Relaxed surfaces of Y4Mg3Ir2 (P2/m)

Miller indices refer to the conventional cell with roughly a = 7.4 Å, b = 3.7 Å, c = 8.1 Å, beta = 106.7°. A slab's termination, or an adsorbate's site, needn't be the most stable one. Unless it was free, the lattice is the bulk crystal's, which may come from another functional.

A (001) slab (4 Ir, 6 Mg and 8 Y atoms), relaxed in LDA with the first 7 atoms held:
18
Lattice="3.7153 0 0 0 7.365 0 0 0 29.1817" pbc="T T F"
Mg 1.858 0 11.631
Ir 1.858 4.696 12.582
Y 0 2.543 12.938
Y 0 6.179 13.812
Mg 1.858 4.049 15.37
Mg 1.858 1.038 15.611
Y 0 6.272 17.169
Mg 1.858 6.358 7.925
Mg 1.858 3.341 7.995
Y 0 1.192 9.438
Y 0 4.856 10.369
Ir 1.858 2.684 10.645
Y 0 2.629 18.017
Ir 1.858 0.416 18.385
Mg 1.858 5.126 19.457
Ir 1.858 2.513 20.241
Y 0 0.329 20.532
Y 0 3.74 21.645

A (001) slab (4 Ir, 6 Mg and 8 Y atoms), relaxed in LDA:
18
Lattice="3.7153 0 0 0 7.365 0 0 0 30.4985" pbc="T T F"
Mg 1.858 3.821 7.836
Y 0 1.265 9.025
Y 0 4.902 10.24
Ir 1.858 2.705 10.269
Mg 1.858 0.056 11.301
Ir 1.858 4.694 12.353
Y 0 2.515 12.624
Y 0 6.23 13.561
Mg 1.858 4.04 15.104
Mg 1.858 1.047 15.394
Y 0 6.222 16.937
Y 0 2.572 17.874
Ir 1.858 0.392 18.145
Mg 1.858 5.031 19.198
Ir 1.858 2.382 20.23
Y 0 0.185 20.258
Y 0 3.822 21.474
Mg 1.858 1.265 22.662

A (10-1) slab (6 Ir, 9 Mg and 12 Y atoms), relaxed in LDA with the first 12 atoms held:
27
Lattice="3.7153 0 0 0 9.2451 0 0 0 32.4264" pbc="T T F"
Y 0 7.684 12.395
Mg 1.858 1.298 12.476
Mg 1.858 5.193 13.8
Mg 1.858 9.088 15.123
Y 0 2.702 15.204
Y 0 6.362 15.99
Ir 1.858 4.519 16.552
Ir 1.858 1.815 17.198
Y 0 9.216 17.76
Y 0 3.632 18.545
Mg 1.858 6.491 18.626
Mg 1.858 1.14 19.95
Mg 1.858 8.933 7.584
Mg 1.858 3.944 9.034
Y 0 6.733 9.205
Y 0 1.167 9.745
Ir 1.858 8.58 10.293
Ir 1.858 5.851 11.098
Y 0 3.967 11.614
Mg 1.858 5.006 21.316
Y 0 7.843 21.264
Y 0 2.348 22.173
Ir 1.858 0.459 22.688
Ir 1.858 6.963 23.215
Y 0 5.261 24.074
Y 0 8.763 24.501
Mg 1.858 2.346 24.723

A (100) slab (8 Ir, 12 Mg and 16 Y atoms), relaxed in LDA:
36
Lattice="3.7153 0 0 0 16.098 0 0 0 29.4277" pbc="T T F"
Y 0 2.144 8.133
Mg 1.858 15.478 8.072
Y 0 10.263 8.169
Mg 1.858 12.624 9.693
Mg 1.858 4.404 9.772
Ir 1.858 1.62 9.878
Ir 1.858 9.908 9.939
Y 0 7.526 10.487
Y 0 15.476 10.641
Y 0 2.578 11.924
Y 0 10.703 11.888
Ir 1.858 8.465 12.344
Ir 1.858 0.442 12.457
Mg 1.858 5.581 12.546
Mg 1.858 13.63 12.617
Y 0 7.675 14.16
Y 0 15.768 14.256
Mg 1.858 10.108 14.677
Mg 1.858 2.11 14.751
Y 0 12.548 15.172
Y 0 4.543 15.268
Mg 1.858 14.686 16.81
Mg 1.858 6.637 16.881
Ir 1.858 11.776 16.97
Ir 1.858 3.753 17.084
Y 0 1.515 17.54
Y 0 9.64 17.503
Y 0 12.841 18.787
Y 0 4.692 18.941
Ir 1.858 2.311 19.488
Ir 1.858 10.598 19.549
Mg 1.858 7.814 19.656
Mg 1.858 15.692 19.735
Y 0 1.955 21.258
Y 0 10.074 21.295
Mg 1.858 12.838 21.356

A (10-2) slab (12 Ir, 18 Mg and 24 Y atoms), relaxed in LDA:
54
Lattice="3.7153 0 0 0 29.3014 0 0 0 26.9424" pbc="T T F"
Mg 1.858 29.171 7.522
Y 0 26.466 8.041
Y 0 11.769 8.09
Y 0 23.012 8.712
Y 0 8.301 8.75
Mg 1.858 20.256 9.034
Mg 1.858 5.564 9.08
Ir 1.858 10.122 9.37
Ir 1.858 24.804 9.394
Ir 1.858 27.595 9.826
Y 0 14.749 9.945
Ir 1.858 12.835 9.972
Y 0 0.213 10.076
Mg 1.858 2.999 10.646
Mg 1.858 17.646 10.585
Mg 1.858 22.9 11.321
Y 0 25.843 11.322
Mg 1.858 8.263 11.375
Y 0 11.157 11.37
Y 0 5.54 11.833
Y 0 20.17 11.768
Mg 1.858 13.794 12.518
Mg 1.858 28.454 12.543
Y 0 1.969 13.039
Y 0 16.597 12.971
Ir 1.858 18.514 13.216
Ir 1.858 3.89 13.301
Ir 1.858 21.284 13.642
Ir 1.858 6.659 13.726
Y 0 23.204 13.903
Y 0 8.576 13.972
Mg 1.858 11.38 14.425
Mg 1.858 26.021 14.399
Y 0 19.634 15.11
Y 0 5.003 15.175
Mg 1.858 2.273 15.622
Y 0 14.016 15.573
Mg 1.858 16.91 15.567
Y 0 28.632 15.62
Mg 1.858 22.175 16.297
Mg 1.858 7.527 16.357
Y 0 24.961 16.866
Y 0 10.425 16.997
Ir 1.858 12.338 16.97
Ir 1.858 26.88 17.117
Ir 1.858 0.37 17.549
Ir 1.858 15.052 17.572
Mg 1.858 4.918 17.908
Mg 1.858 19.609 17.863
Y 0 2.161 18.23
Y 0 16.872 18.192
Y 0 13.404 18.853
Y 0 28.009 18.902
Mg 1.858 25.303 19.421

A (20-1) slab (6 Ir, 9 Mg and 12 Y atoms), relaxed in LDA with the first 11 atoms held:
27
Lattice="3.7153 0 0 0 15.693 0 0 0 26.6784" pbc="T T F"
Y 0 10.44 11.273
Y 0 13.759 11.782
Y 0 6.764 11.985
Ir 1.858 8.964 12.512
Mg 1.858 4.102 13.03
Mg 1.858 0 13.339
Mg 1.858 11.591 13.648
Ir 1.858 6.729 14.166
Y 0 8.929 14.694
Y 0 1.934 14.896
Y 0 5.253 15.405
Y 0 3.283 7.655
Y 0 15.566 8.549
Ir 1.858 2.134 9.064
Mg 1.858 12.8 9.45
Mg 1.858 8.114 9.78
Mg 1.858 4.664 10.017
Ir 1.858 15.351 10.533
Y 0 1.901 11.179
Y 0 13.792 15.5
Ir 1.858 0.342 16.146
Mg 1.858 11.029 16.662
Mg 1.858 7.579 16.898
Mg 1.858 2.893 17.229
Ir 1.858 13.559 17.614
Y 0 0.127 18.129
Y 0 12.41 19.023
